Relaxed structures from a DFT study of Pb on Ga's site in Ga2O3 (C2/m)

They can include metastable forms and reference structures, such as a clean host or a free molecule. Learned potentials proposed many of the starting structures, and made any amorphous part.

A periodic cell (Ga67O102Pb, charge +1), relaxed in HSE06:
170
Lattice="-3.3664 -4.563 -11.2802 -1.3865 -12.168 5.6401 -10.8923 6.084 -5.6401" pbc="T T T"
Ga -13.562 1.519 -15.266
O -13.105 -4.565 -13.484
O -13.097 -1.527 -13.488
O -13.118 1.521 -13.487
Ga -10.204 -3.021 -12.932
Ga -10.197 0.007 -12.94
O -9.2 -4.532 -12.626
O -9.209 -1.509 -12.647
Ga -13.443 -6.081 -12.326
Ga -13.438 -3.045 -12.326
Ga -13.426 -0.01 -12.334
O -11.554 -6.083 -11.622
O -5.404 -4.557 -11.641
O -11.548 -3.044 -11.641
O -11.539 -0.005 -11.646
O -13.605 -7.606 -10.925
O -7.47 -6.089 -10.92
O -13.602 -4.567 -10.917
O -7.46 -3.04 -10.912
O -13.6 -1.525 -10.918
Ga -11.721 -10.635 -10.221
Ga -11.724 -7.602 -10.215
Ga -5.569 -6.091 -10.242
Ga -11.719 -4.558 -10.221
Ga -5.568 -3.046 -10.247
Ga -11.711 -1.519 -10.234
Ga -11.693 1.523 -10.244
O -9.8 -7.607 -9.937
O -3.659 -6.085 -9.908
O -9.799 -4.565 -9.897
O -9.796 -1.523 -9.901
O -9.792 1.525 -9.915
Ga -8.807 -9.122 -9.613
Ga -8.812 -6.09 -9.627
Ga -8.807 -3.044 -9.621
Ga -8.808 0.003 -9.637
O -12.059 -12.148 -9.069
O -12.061 -9.118 -9.065
O -5.912 -7.604 -9.075
O -12.062 -6.084 -9.07
O -5.915 -4.568 -9.087
O -12.057 -3.037 -9.076
O -5.913 -1.528 -9.087
O -12.061 0.008 -9.083
O -12.058 3.043 -9.082
O -8.36 -6.102 -7.852
O -8.362 0.019 -7.858
O -8.344 -12.164 -7.849
O -8.347 -9.126 -7.843
O -8.359 -3.041 -7.832
Ga -5.457 -13.69 -7.299
Ga -5.448 -10.651 -7.303
Ga -11.586 -9.126 -7.296
Ga -5.443 -7.616 -7.306
Ga -11.602 -6.09 -7.299
Ga -5.419 -4.585 -7.337
Ga -11.612 -3.038 -7.301
Ga -5.421 -1.512 -7.336
Ga -11.613 0.015 -7.306
Ga -11.595 3.049 -7.306
O -4.461 -12.173 -7.017
O -10.596 -10.643 -7.011
O -4.46 -9.133 -7.01
O -10.602 -7.603 -7.014
O -4.453 -6.099 -7.007
O -10.623 -4.564 -7.019
O -4.485 -3.047 -6.973
O -10.628 -1.51 -7.021
O -10.611 1.526 -7.015
O -10.605 4.566 -7.015
Ga -8.685 -13.682 -6.691
Ga -8.685 -10.65 -6.69
Ga -8.694 -7.62 -6.685
Ga -8.73 -4.595 -6.729
Ga -2.543 -3.046 -6.69
Ga -8.735 -1.484 -6.732
Ga -8.701 1.539 -6.693
O -6.797 -13.69 -6.005
O -6.793 -10.654 -6.004
O -12.932 -9.127 -6.007
O -6.79 -7.622 -6.005
O -12.937 -6.087 -6.003
O -6.799 -4.639 -6.047
O -6.802 -1.446 -6.048
O -6.796 1.537 -6.007
O -8.847 -12.169 -5.283
O -8.844 -9.13 -5.278
O -8.845 -6.087 -5.278
O -2.685 -4.577 -5.291
O -8.955 -3.042 -5.3
O -2.688 -1.511 -5.291
O -8.85 0.005 -5.281
O -8.852 3.048 -5.28
Ga -6.956 -12.177 -4.605
Ga -6.953 -9.165 -4.595
Ga -13.081 -7.607 -4.601
Ga -6.945 -6.184 -4.605
Pb -6.94 -3.042 -4.555
Ga -6.952 0.101 -4.608
Ga -6.963 3.082 -4.595
O -5.048 -15.213 -4.263
O -5.044 -12.174 -4.27
O -5.042 -9.138 -4.268
O -11.176 -7.608 -4.272
O -5.03 -6.086 -4.258
O -11.206 -4.586 -4.27
O -11.205 -1.501 -4.27
O -5.036 0.001 -4.26
O -11.185 1.524 -4.27
O -4.878 -3.042 -4.219
Ga -4.055 -13.694 -3.988
Ga -4.051 -10.657 -3.981
Ga -10.186 -9.126 -3.98
Ga -4.048 -7.624 -3.978
Ga -10.19 -6.088 -3.978
Ga -3.956 -4.62 -3.952
Ga -10.289 -3.043 -3.96
Ga -3.959 -1.463 -3.952
Ga -10.195 0.007 -3.979
Ga -10.196 3.043 -3.981
O -7.3 -10.669 -3.434
O -7.292 -7.651 -3.428
O -7.325 -4.712 -3.355
O -7.327 -1.371 -3.357
O -7.292 1.567 -3.429
O -3.612 -13.697 -2.209
O -3.59 -10.652 -2.206
O -9.735 -9.119 -2.205
O -3.59 -7.613 -2.202
O -9.74 -6.081 -2.203
O -3.573 -4.579 -2.175
O -9.722 -3.042 -2.218
O -3.576 -1.504 -2.175
O -3.593 1.531 -2.206
Ga -6.834 -10.651 -1.664
Ga -6.837 -7.623 -1.651
Ga -6.819 -4.598 -1.574
Ga -6.819 -1.483 -1.577
O -5.842 -12.165 -1.366
O -5.845 -9.137 -1.367
O -11.989 -4.561 -1.376
O -5.854 -3.041 -1.44
O -5.834 -6.112 -1.347
Ga -3.926 -12.169 -1.054
Ga -3.933 -9.133 -1.047
Ga -10.08 -7.598 -1.047
Ga -3.925 -6.101 -1.028
Ga -10.079 -4.563 -1.046
Ga -3.926 -3.042 -1.037
Ga -3.922 0.019 -1.032
O -2.049 -9.128 -0.358
O -8.185 -7.597 -0.362
O -2.047 -6.082 -0.354
O -2.041 -3.039 -0.361
O -8.191 -4.561 -0.342
O -4.102 -10.646 0.364
O -4.099 -7.606 0.369
O -10.238 -6.08 0.362
O -4.105 -4.553 0.364
Ga -2.226 -10.655 1.047
Ga -2.223 -7.6 1.053
Ga -2.206 -4.562 1.05
O -6.436 -9.111 1.369
O -6.437 -6.073 1.374
Ga -5.446 -10.627 1.661
Ga -5.446 -7.593 1.661
O -2.562 -12.178 2.204
O -2.536 -9.128 2.205
O -2.557 -6.078 2.208
Ga -2.086 -12.166 3.975

A periodic cell (Ga67O102Pb, charge -1), relaxed in HSE06:
170
Lattice="-3.3664 -4.563 -11.2802 -1.3865 -12.168 5.6401 -10.8923 6.084 -5.6401" pbc="T T T"
Ga -13.555 1.516 -15.256
O -13.091 -4.575 -13.497
O -13.115 -1.523 -13.487
O -13.084 1.53 -13.483
Ga -10.216 -3.065 -12.942
Ga -10.211 -0.024 -12.944
O -9.209 -4.576 -12.671
O -9.237 -1.549 -12.641
Ga -13.439 -6.094 -12.337
Ga -13.446 -3.052 -12.339
Ga -13.439 0.005 -12.326
O -11.541 -6.102 -11.66
O -5.398 -4.563 -11.651
O -11.572 -3.039 -11.662
O -11.562 -0.013 -11.648
O -7.446 -6.082 -10.95
O -13.592 -7.61 -10.931
O -13.612 -4.563 -10.936
O -7.465 -3.062 -10.901
O -13.622 -1.521 -10.924
Ga -11.737 -10.68 -10.26
Ga -11.737 -4.538 -10.266
Ga -11.701 -7.608 -10.234
Ga -5.561 -6.084 -10.218
Ga -5.537 -3.034 -10.245
Ga -11.729 -1.51 -10.241
Ga -11.737 1.525 -10.223
O -9.843 -4.515 -9.994
O -3.642 -6.091 -9.916
O -9.818 -1.512 -9.915
O -9.829 1.512 -9.907
O -9.762 -7.606 -9.802
Ga -8.812 -9.207 -9.688
Ga -8.813 -6.005 -9.694
Ga -8.822 -3.031 -9.608
Ga -8.822 0.003 -9.624
O -12.079 -12.191 -9.075
O -12.102 -9.164 -9.136
O -12.103 -6.05 -9.138
O -5.808 -4.54 -9.103
O -12.077 -3.024 -9.085
O -5.888 -1.523 -9.075
O -12.079 0.006 -9.079
O -12.051 3.056 -9.064
O -5.904 -7.603 -9.043
O -8.138 -9.584 -8.056
O -8.138 -5.631 -8.063
O -8.357 0.037 -7.851
O -8.378 -12.283 -7.828
O -8.373 -2.929 -7.842
Ga -5.448 -13.694 -7.296
Ga -5.467 -10.663 -7.306
Ga -11.752 -9.193 -7.341
Ga -5.386 -7.606 -7.266
Ga -11.751 -6.019 -7.343
Ga -5.469 -4.554 -7.31
Ga -11.602 -3.022 -7.311
Ga -5.457 -1.515 -7.299
Ga -11.609 0.015 -7.31
Ga -11.595 3.049 -7.292
O -4.455 -12.18 -7.017
O -10.64 -10.647 -7.039
O -4.446 -9.158 -7.026
O -10.998 -7.606 -7.045
O -4.442 -6.055 -7.026
O -10.639 -4.564 -7.047
O -4.467 -3.032 -7.011
O -10.623 -1.499 -7.019
O -10.612 1.527 -7.014
O -10.601 4.563 -7.013
Pb -8.716 -7.607 -6.939
Ga -8.703 -13.746 -6.654
Ga -8.688 -10.746 -6.675
Ga -8.688 -4.467 -6.686
Ga -2.58 -3.044 -6.665
Ga -8.705 -1.463 -6.677
Ga -8.696 1.539 -6.686
O -6.782 -13.718 -5.992
O -6.759 -10.717 -5.979
O -13.002 -9.174 -5.964
O -12.998 -6.029 -5.962
O -6.762 -4.5 -5.988
O -6.792 -1.488 -6.001
O -6.796 1.524 -5.998
O -6.569 -7.61 -5.846
O -8.854 -12.227 -5.266
O -2.734 -4.572 -5.273
O -8.851 -2.99 -5.284
O -2.713 -1.514 -5.267
O -8.858 0.015 -5.279
O -8.851 3.033 -5.281
O -8.81 -9.355 -5.188
O -8.811 -5.859 -5.192
Ga -6.931 -12.175 -4.586
Ga -6.943 -9.141 -4.569
Ga -13.079 -7.603 -4.595
Ga -6.95 -6.075 -4.572
Ga -6.944 -3.034 -4.604
Ga -6.958 0.001 -4.598
Ga -6.967 3.032 -4.594
O -5.006 -15.204 -4.274
O -5.01 -12.188 -4.251
O -11.148 -7.605 -4.283
O -11.206 -4.553 -4.268
O -5.033 -3.021 -4.257
O -11.172 -1.533 -4.288
O -5.047 0.006 -4.26
O -11.177 1.525 -4.278
O -5.024 -9.151 -4.216
O -5.036 -6.069 -4.218
Ga -4.014 -13.696 -3.965
Ga -4.034 -10.663 -3.964
Ga -10.189 -9.153 -3.985
Ga -4.068 -7.607 -3.98
Ga -10.186 -6.059 -3.984
Ga -4.062 -4.55 -3.971
Ga -10.191 -3.05 -3.99
Ga -4.048 -1.506 -3.974
Ga -10.209 -0.005 -3.983
Ga -10.186 3.038 -3.983
O -7.241 -10.676 -3.407
O -7.333 -7.607 -3.411
O -7.246 -4.53 -3.417
O -7.293 -1.52 -3.443
O -7.309 1.51 -3.436
O -3.573 -13.69 -2.183
O -3.581 -10.655 -2.183
O -9.753 -9.124 -2.203
O -3.597 -7.607 -2.201
O -9.743 -6.077 -2.203
O -3.577 -4.552 -2.206
O -9.731 -3.048 -2.217
O -3.577 -1.527 -2.21
O -3.597 1.492 -2.196
Ga -6.839 -7.598 -1.652
Ga -6.819 -4.555 -1.653
Ga -6.836 -1.529 -1.674
Ga -6.826 -10.644 -1.637
O -5.849 -9.116 -1.351
O -5.839 -6.082 -1.374
O -11.981 -4.564 -1.376
O -5.847 -12.171 -1.346
O -5.839 -3.034 -1.326
Ga -10.079 -7.602 -1.063
Ga -3.923 -6.083 -1.056
Ga -10.068 -4.559 -1.05
Ga -3.916 -3.042 -1.05
Ga -3.958 -12.166 -1.016
Ga -3.939 -9.119 -1.036
Ga -3.921 -0.018 -1.047
O -2.051 -9.111 -0.364
O -8.199 -7.618 -0.374
O -2.048 -6.079 -0.374
O -8.171 -4.553 -0.372
O -2.034 -3.038 -0.343
O -10.246 -6.1 0.346
O -4.084 -4.56 0.332
O -4.122 -10.619 0.383
O -4.1 -7.595 0.38
Ga -2.196 -7.615 1.034
Ga -2.226 -10.642 1.063
Ga -2.205 -4.564 1.063
O -6.476 -6.134 1.298
O -6.45 -9.128 1.377
Ga -5.458 -10.637 1.677
Ga -5.446 -7.612 1.682
O -2.54 -12.176 2.213
O -2.548 -9.124 2.211
O -2.449 -6.107 2.181
Ga -2.077 -12.167 3.982

A periodic cell (Ga67O102Pb, charge +1), relaxed in DD-r2SCAN (26.5% exact exchange):
170
Lattice="-3.3153 -4.5262 -11.2031 -1.3831 -12.0698 5.6015 -10.7797 6.0349 -5.6015" pbc="T T T"
Ga -13.403 1.506 -15.161
O -12.949 -4.528 -13.392
O -12.941 -1.515 -13.396
O -12.962 1.508 -13.395
Ga -10.083 0.007 -12.851
Ga -10.09 -2.997 -12.844
O -9.097 -1.497 -12.563
O -9.088 -4.495 -12.541
Ga -13.292 -6.033 -12.242
Ga -13.288 -3.02 -12.241
Ga -13.276 -0.011 -12.249
O -5.33 -4.52 -11.557
O -11.415 -3.02 -11.557
O -11.407 -0.006 -11.563
O -11.422 -6.034 -11.538
O -13.459 -7.545 -10.855
O -7.383 -6.041 -10.849
O -13.456 -4.53 -10.846
O -7.373 -3.015 -10.84
O -13.454 -1.513 -10.847
Ga -11.594 -10.55 -10.151
Ga -5.5 -6.042 -10.172
Ga -11.592 -4.521 -10.151
Ga -5.499 -3.022 -10.175
Ga -11.584 -1.507 -10.164
Ga -11.566 1.51 -10.176
Ga -11.597 -7.541 -10.146
O -9.692 -7.547 -9.866
O -3.609 -6.036 -9.837
O -9.691 -4.529 -9.826
O -9.688 -1.511 -9.829
O -9.684 1.513 -9.844
Ga -8.706 -6.042 -9.559
Ga -8.701 -3.02 -9.553
Ga -8.703 0.002 -9.57
Ga -8.702 -9.049 -9.546
O -11.937 -12.051 -9.007
O -11.939 -9.045 -9.003
O -5.849 -7.543 -9.013
O -11.94 -6.035 -9.007
O -5.852 -4.532 -9.023
O -11.935 -3.013 -9.013
O -5.85 -1.516 -9.023
O -11.94 0.008 -9.02
O -11.938 3.017 -9.02
O -8.243 -12.067 -7.795
O -8.246 -9.053 -7.789
O -8.259 -6.054 -7.798
O -8.257 -3.017 -7.777
O -8.261 0.019 -7.803
Ga -5.388 -10.566 -7.253
Ga -5.384 -7.556 -7.256
Ga -5.36 -4.549 -7.285
Ga -11.493 -3.014 -7.251
Ga -5.363 -1.5 -7.284
Ga -11.495 0.014 -7.256
Ga -11.478 3.024 -7.257
Ga -5.397 -13.58 -7.249
Ga -11.468 -9.053 -7.247
Ga -11.484 -6.041 -7.249
O -4.403 -12.076 -6.972
O -10.481 -10.557 -6.966
O -4.402 -9.06 -6.964
O -10.487 -7.542 -6.969
O -4.397 -6.051 -6.961
O -10.507 -4.527 -6.973
O -10.513 -1.498 -6.975
O -10.497 1.514 -6.97
O -10.491 4.529 -6.97
O -4.429 -3.023 -6.927
Ga -8.632 -4.558 -6.681
Ga -8.637 -1.473 -6.684
Ga -8.589 -13.572 -6.644
Ga -8.588 -10.565 -6.643
Ga -8.597 -7.56 -6.638
Ga -2.506 -3.022 -6.644
Ga -8.605 1.527 -6.647
O -6.719 -13.58 -5.96
O -6.715 -10.569 -5.959
O -12.796 -9.054 -5.962
O -6.712 -7.562 -5.96
O -12.801 -6.038 -5.959
O -6.721 -4.603 -5.999
O -6.724 -1.434 -6
O -6.719 1.525 -5.962
O -8.756 -12.071 -5.25
O -2.651 -4.541 -5.26
O -8.862 -3.018 -5.265
O -2.654 -1.5 -5.26
O -8.753 -9.057 -5.245
O -8.754 -6.039 -5.245
O -8.759 0.005 -5.248
O -8.762 3.023 -5.247
Ga -6.883 -12.079 -4.573
Ga -6.881 -9.092 -4.564
Ga -12.95 -7.547 -4.571
Ga -6.872 -6.135 -4.574
Ga -6.879 0.1 -4.576
Ga -6.891 3.056 -4.564
Pb -6.864 -3.018 -4.516
O -4.995 -15.09 -4.231
O -4.991 -12.076 -4.238
O -4.988 -9.064 -4.236
O -11.065 -7.548 -4.24
O -4.976 -6.036 -4.226
O -11.095 -4.55 -4.238
O -4.821 -3.018 -4.186
O -11.093 -1.489 -4.238
O -4.982 -0.001 -4.228
O -11.074 1.511 -4.237
Ga -4.004 -13.583 -3.961
Ga -4.001 -10.571 -3.953
Ga -10.077 -9.054 -3.952
Ga -3.997 -7.563 -3.95
Ga -10.082 -6.041 -3.95
Ga -10.087 0.007 -3.951
Ga -10.088 3.018 -3.953
Ga -3.902 -4.584 -3.924
Ga -10.181 -3.019 -3.934
Ga -3.905 -1.451 -3.923
O -7.233 -10.583 -3.41
O -7.224 -7.59 -3.404
O -7.225 1.555 -3.405
O -7.255 -4.678 -3.33
O -7.257 -1.357 -3.331
O -3.565 -13.587 -2.195
O -3.543 -10.566 -2.191
O -9.63 -9.045 -2.19
O -3.543 -7.552 -2.188
O -9.636 -6.033 -2.188
O -3.526 -4.543 -2.159
O -9.616 -3.018 -2.205
O -3.529 -1.493 -2.159
O -3.546 1.517 -2.191
Ga -6.771 -10.565 -1.653
Ga -6.774 -7.563 -1.641
Ga -6.755 -4.563 -1.562
Ga -6.755 -1.47 -1.565
O -5.782 -12.067 -1.359
O -5.784 -9.064 -1.36
O -11.871 -4.525 -1.37
O -5.794 -3.017 -1.434
O -5.773 -6.065 -1.339
Ga -3.885 -12.071 -1.047
Ga -3.891 -9.06 -1.039
Ga -9.981 -7.537 -1.039
Ga -3.884 -6.052 -1.02
Ga -9.979 -4.526 -1.039
Ga -3.885 -3.018 -1.03
Ga -3.881 0.019 -1.023
O -2.026 -9.055 -0.351
O -8.104 -7.536 -0.356
O -2.018 -3.015 -0.354
O -2.024 -6.034 -0.347
O -8.11 -4.525 -0.336
O -4.066 -10.561 0.359
O -4.063 -7.546 0.363
O -10.145 -6.031 0.356
O -4.07 -4.517 0.358
Ga -2.208 -10.57 1.04
Ga -2.205 -7.539 1.046
Ga -2.189 -4.526 1.043
O -6.379 -9.038 1.362
O -6.38 -6.025 1.367
Ga -5.392 -10.542 1.651
Ga -5.392 -7.532 1.65
O -2.55 -12.082 2.189
O -2.524 -9.056 2.191
O -2.545 -6.029 2.194
Ga -2.077 -12.069 3.947

A periodic cell (Ga67O102Pb, charge -1), relaxed in DD-r2SCAN (26.5% exact exchange):
170
Lattice="-3.3153 -4.5262 -11.2031 -1.3831 -12.0698 5.6015 -10.7797 6.0349 -5.6015" pbc="T T T"
Ga -13.396 1.504 -15.152
O -12.937 -4.539 -13.404
O -12.961 -1.511 -13.395
O -12.93 1.518 -13.391
Ga -10.102 -3.041 -12.853
Ga -10.097 -0.026 -12.855
O -9.098 -4.54 -12.586
O -9.125 -1.538 -12.556
Ga -13.29 -6.045 -12.251
Ga -13.298 -3.027 -12.254
Ga -13.29 0.005 -12.241
O -11.409 -6.052 -11.575
O -5.323 -4.528 -11.568
O -11.441 -3.014 -11.579
O -11.431 -0.013 -11.565
O -13.447 -7.548 -10.859
O -7.358 -6.035 -10.878
O -13.467 -4.527 -10.865
O -13.478 -1.509 -10.853
O -7.377 -3.04 -10.828
Ga -11.611 -10.593 -10.191
Ga -11.574 -7.547 -10.163
Ga -11.611 -4.502 -10.196
Ga -5.467 -3.01 -10.176
Ga -11.602 -1.5 -10.173
Ga -11.611 1.511 -10.153
Ga -5.492 -6.035 -10.149
O -9.735 -4.478 -9.923
O -3.591 -6.043 -9.847
O -9.71 -1.502 -9.844
O -9.721 1.498 -9.837
O -9.654 -7.545 -9.734
Ga -8.708 -9.134 -9.624
Ga -8.709 -5.956 -9.629
Ga -8.717 0.001 -9.557
Ga -8.715 -3.008 -9.539
O -11.979 -9.09 -9.073
O -11.98 -6.002 -9.074
O -11.958 -12.092 -9.013
O -5.842 -7.543 -8.981
O -5.737 -4.502 -9.043
O -11.956 -3.001 -9.022
O -5.825 -1.512 -9.012
O -11.957 0.004 -9.018
O -11.931 3.03 -9.001
O -8.034 -9.525 -8.008
O -8.034 -5.568 -8.014
O -8.276 -12.189 -7.774
O -8.27 -2.901 -7.786
O -8.256 0.037 -7.796
Ga -5.411 -10.577 -7.259
Ga -11.636 -9.123 -7.29
Ga -11.635 -5.968 -7.291
Ga -5.413 -4.519 -7.262
Ga -11.483 -2.997 -7.261
Ga -11.49 0.015 -7.261
Ga -5.39 -13.583 -7.247
Ga -5.328 -7.545 -7.218
Ga -5.4 -1.504 -7.249
Ga -11.477 3.024 -7.243
O -4.4 -12.081 -6.971
O -10.523 -10.563 -6.993
O -4.392 -9.085 -6.981
O -10.892 -7.545 -6.989
O -4.388 -6.006 -6.98
O -10.522 -4.527 -7.002
O -4.413 -3.009 -6.965
O -10.507 -1.486 -6.973
O -10.497 1.514 -6.969
O -10.486 4.525 -6.969
Pb -8.624 -7.546 -6.91
Ga -8.607 -13.637 -6.607
Ga -8.592 -10.663 -6.629
Ga -8.592 -4.428 -6.639
Ga -2.545 -3.02 -6.618
Ga -8.609 -1.45 -6.628
Ga -8.6 1.527 -6.641
O -6.715 -1.475 -5.954
O -6.719 1.512 -5.953
O -6.705 -13.609 -5.947
O -6.682 -10.633 -5.933
O -12.868 -9.103 -5.918
O -12.864 -5.98 -5.916
O -6.685 -4.464 -5.941
O -6.496 -7.549 -5.804
O -8.764 -12.13 -5.232
O -8.721 -9.277 -5.162
O -8.722 -5.816 -5.166
O -2.703 -4.537 -5.24
O -8.76 -2.966 -5.25
O -2.682 -1.502 -5.234
O -8.768 0.016 -5.245
O -8.76 3.01 -5.25
Ga -6.859 -12.078 -4.554
Ga -12.95 -7.543 -4.565
Ga -6.872 -3.009 -4.571
Ga -6.886 0.002 -4.566
Ga -6.894 3.008 -4.564
Ga -6.872 -9.067 -4.541
Ga -6.879 -6.026 -4.544
O -11.059 -1.523 -4.258
O -4.951 -15.08 -4.244
O -4.958 -12.091 -4.218
O -4.972 -9.079 -4.184
O -11.041 -7.545 -4.248
O -4.985 -6.02 -4.185
O -11.094 -4.517 -4.236
O -4.98 -2.996 -4.223
O -4.994 0.007 -4.227
O -11.065 1.513 -4.247
Ga -10.082 -9.08 -3.96
Ga -4.02 -7.546 -3.953
Ga -10.079 -6.012 -3.959
Ga -10.082 -3.028 -3.961
Ga -10.102 -0.006 -3.954
Ga -10.077 3.013 -3.956
Ga -3.963 -13.586 -3.936
Ga -3.985 -10.578 -3.937
Ga -4.013 -4.513 -3.943
Ga -3.999 -1.493 -3.945
O -7.177 -10.59 -3.383
O -7.266 -7.546 -3.389
O -7.182 -4.494 -3.393
O -7.227 -1.507 -3.417
O -7.242 1.5 -3.411
O -3.527 -13.58 -2.166
O -3.536 -10.571 -2.169
O -9.648 -9.051 -2.191
O -3.551 -7.547 -2.186
O -9.638 -6.027 -2.191
O -3.531 -4.516 -2.191
O -9.627 -3.023 -2.201
O -3.531 -1.516 -2.194
O -3.551 1.479 -2.181
Ga -6.773 -1.518 -1.662
Ga -6.764 -10.558 -1.627
Ga -6.776 -7.538 -1.642
Ga -6.757 -4.519 -1.642
O -5.779 -6.033 -1.367
O -11.864 -4.527 -1.37
O -5.789 -12.074 -1.34
O -5.789 -9.044 -1.345
O -5.78 -3.01 -1.32
Ga -9.979 -7.541 -1.058
Ga -3.919 -12.068 -1.008
Ga -3.898 -9.046 -1.028
Ga -3.882 -6.036 -1.049
Ga -9.97 -4.523 -1.042
Ga -3.875 -3.019 -1.042
Ga -3.88 -0.019 -1.039
O -2.028 -9.039 -0.359
O -8.119 -7.557 -0.369
O -2.024 -6.031 -0.369
O -8.09 -4.516 -0.364
O -2.011 -3.014 -0.338
O -10.153 -6.051 0.34
O -4.047 -4.524 0.326
O -4.088 -10.533 0.377
O -4.063 -7.533 0.374
Ga -2.176 -7.555 1.025
Ga -2.208 -10.557 1.056
Ga -2.187 -4.528 1.055
O -6.42 -6.086 1.291
O -6.393 -9.052 1.371
Ga -5.405 -10.55 1.667
Ga -5.39 -7.549 1.672
O -2.529 -12.079 2.198
O -2.535 -9.052 2.196
O -2.43 -6.061 2.163
Ga -2.068 -12.069 3.953

A periodic cell (Ga67O102Pb, charge +1), relaxed in r2SCAN:
170
Lattice="-3.3555 -4.5596 -11.2827 -1.3864 -12.1589 5.6413 -10.8701 6.0794 -5.6413" pbc="T T T"
Ga -13.526 1.517 -15.266
O -13.059 -4.561 -13.486
O -13.049 -1.527 -13.491
O -13.07 1.519 -13.49
Ga -10.184 -3.019 -12.938
Ga -10.177 0.007 -12.946
O -9.184 -1.509 -12.654
O -9.174 -4.527 -12.632
Ga -13.411 -6.077 -12.33
Ga -13.407 -3.042 -12.328
Ga -13.393 -0.011 -12.338
O -11.526 -6.079 -11.617
O -5.385 -4.554 -11.636
O -11.518 -3.043 -11.637
O -11.509 -0.007 -11.643
O -13.578 -7.601 -10.934
O -7.455 -6.085 -10.929
O -13.575 -4.564 -10.925
O -7.444 -3.037 -10.919
O -13.573 -1.525 -10.926
Ga -11.697 -10.628 -10.222
Ga -11.701 -7.597 -10.216
Ga -5.556 -6.087 -10.243
Ga -11.695 -4.554 -10.221
Ga -5.555 -3.044 -10.246
Ga -11.686 -1.519 -10.236
Ga -11.667 1.521 -10.247
O -9.779 -7.602 -9.938
O -3.65 -6.08 -9.904
O -9.779 -4.562 -9.894
O -9.776 -1.522 -9.897
O -9.771 1.523 -9.912
Ga -8.782 -9.116 -9.612
Ga -8.787 -6.086 -9.625
Ga -8.781 -3.042 -9.619
Ga -8.783 0.002 -9.636
O -12.05 -12.14 -9.071
O -12.053 -9.112 -9.067
O -5.915 -7.599 -9.077
O -12.053 -6.08 -9.071
O -5.919 -4.565 -9.088
O -12.048 -3.035 -9.078
O -5.916 -1.527 -9.087
O -12.053 0.009 -9.085
O -12.052 3.04 -9.085
O -8.307 -12.156 -7.85
O -8.324 -6.099 -7.854
O -8.326 0.019 -7.859
O -8.311 -9.12 -7.844
O -8.32 -3.039 -7.832
Ga -5.449 -13.68 -7.302
Ga -5.439 -10.644 -7.307
Ga -11.566 -9.12 -7.301
Ga -5.435 -7.612 -7.311
Ga -11.581 -6.086 -7.303
Ga -5.41 -4.583 -7.34
Ga -11.592 -3.036 -7.305
Ga -5.412 -1.51 -7.339
Ga -11.593 0.014 -7.31
Ga -11.577 3.046 -7.311
O -4.447 -12.165 -7.023
O -10.571 -10.636 -7.018
O -4.446 -9.127 -7.015
O -10.577 -7.598 -7.022
O -4.439 -6.096 -7.012
O -10.598 -4.56 -7.025
O -4.473 -3.045 -6.977
O -10.604 -1.509 -7.027
O -10.588 1.525 -7.022
O -10.582 4.562 -7.021
Ga -8.664 -13.672 -6.692
Ga -8.664 -10.643 -6.692
Ga -8.673 -7.616 -6.687
Ga -8.707 -4.591 -6.729
Ga -2.534 -3.044 -6.693
Ga -8.712 -1.484 -6.732
Ga -8.682 1.538 -6.695
O -6.778 -13.68 -5.999
O -6.774 -10.648 -5.999
O -12.902 -9.121 -6.003
O -6.771 -7.62 -6.001
O -12.906 -6.082 -5.998
O -6.781 -4.648 -6.043
O -6.784 -1.434 -6.044
O -6.778 1.539 -6.003
O -8.831 -12.161 -5.29
O -8.829 -9.125 -5.285
O -8.83 -6.086 -5.286
O -2.678 -4.576 -5.301
O -8.945 -3.04 -5.31
O -2.681 -1.51 -5.3
O -8.835 0.008 -5.288
O -8.837 3.047 -5.287
Ga -6.942 -12.168 -4.604
Ga -6.939 -9.159 -4.596
Ga -13.054 -7.602 -4.603
Ga -6.93 -6.181 -4.607
Ga -6.937 0.101 -4.609
Ga -6.949 3.079 -4.596
Pb -6.922 -3.04 -4.541
O -5.039 -15.201 -4.257
O -5.035 -12.165 -4.266
O -5.032 -9.132 -4.264
O -11.155 -7.604 -4.268
O -5.019 -6.082 -4.253
O -11.186 -4.584 -4.265
O -11.184 -1.499 -4.265
O -5.025 0 -4.255
O -11.164 1.523 -4.265
O -4.849 -3.041 -4.216
Ga -4.04 -13.684 -3.986
Ga -4.036 -10.65 -3.978
Ga -10.159 -9.121 -3.978
Ga -4.032 -7.619 -3.975
Ga -10.164 -6.086 -3.976
Ga -10.266 -3.041 -3.958
Ga -10.169 0.008 -3.976
Ga -10.17 3.04 -3.979
Ga -3.934 -4.622 -3.949
Ga -3.936 -1.458 -3.949
O -7.303 -10.661 -3.435
O -7.293 -7.647 -3.429
O -7.294 1.567 -3.43
O -7.336 -4.726 -3.347
O -7.338 -1.354 -3.348
O -3.586 -13.687 -2.21
O -3.563 -10.643 -2.206
O -9.699 -9.112 -2.205
O -3.563 -7.608 -2.202
O -9.706 -6.078 -2.203
O -3.546 -4.577 -2.172
O -9.684 -3.04 -2.219
O -3.549 -1.503 -2.173
O -3.566 1.529 -2.206
Ga -6.825 -10.642 -1.667
Ga -6.828 -7.619 -1.655
Ga -6.809 -4.598 -1.572
Ga -6.809 -1.48 -1.575
O -5.841 -3.039 -1.455
O -5.827 -12.155 -1.371
O -5.83 -9.13 -1.372
O -5.819 -6.111 -1.35
O -11.965 -4.558 -1.38
Ga -3.915 -12.16 -1.056
Ga -3.923 -9.127 -1.047
Ga -10.06 -7.594 -1.047
Ga -3.914 -6.098 -1.027
Ga -10.059 -4.56 -1.048
Ga -3.916 -3.04 -1.039
Ga -3.912 0.02 -1.031
O -2.041 -9.122 -0.35
O -8.167 -7.59 -0.357
O -2.034 -3.038 -0.354
O -2.039 -6.079 -0.347
O -8.173 -4.558 -0.335
O -4.097 -10.639 0.359
O -4.093 -7.602 0.364
O -10.223 -6.075 0.356
O -4.101 -4.55 0.358
Ga -2.223 -10.648 1.049
Ga -2.22 -7.595 1.055
Ga -2.204 -4.559 1.051
O -6.426 -9.104 1.374
O -6.428 -6.069 1.379
Ga -5.431 -10.619 1.665
Ga -5.431 -7.587 1.665
O -2.576 -12.171 2.204
O -2.549 -9.122 2.206
O -2.57 -6.074 2.209
Ga -2.088 -12.158 3.973
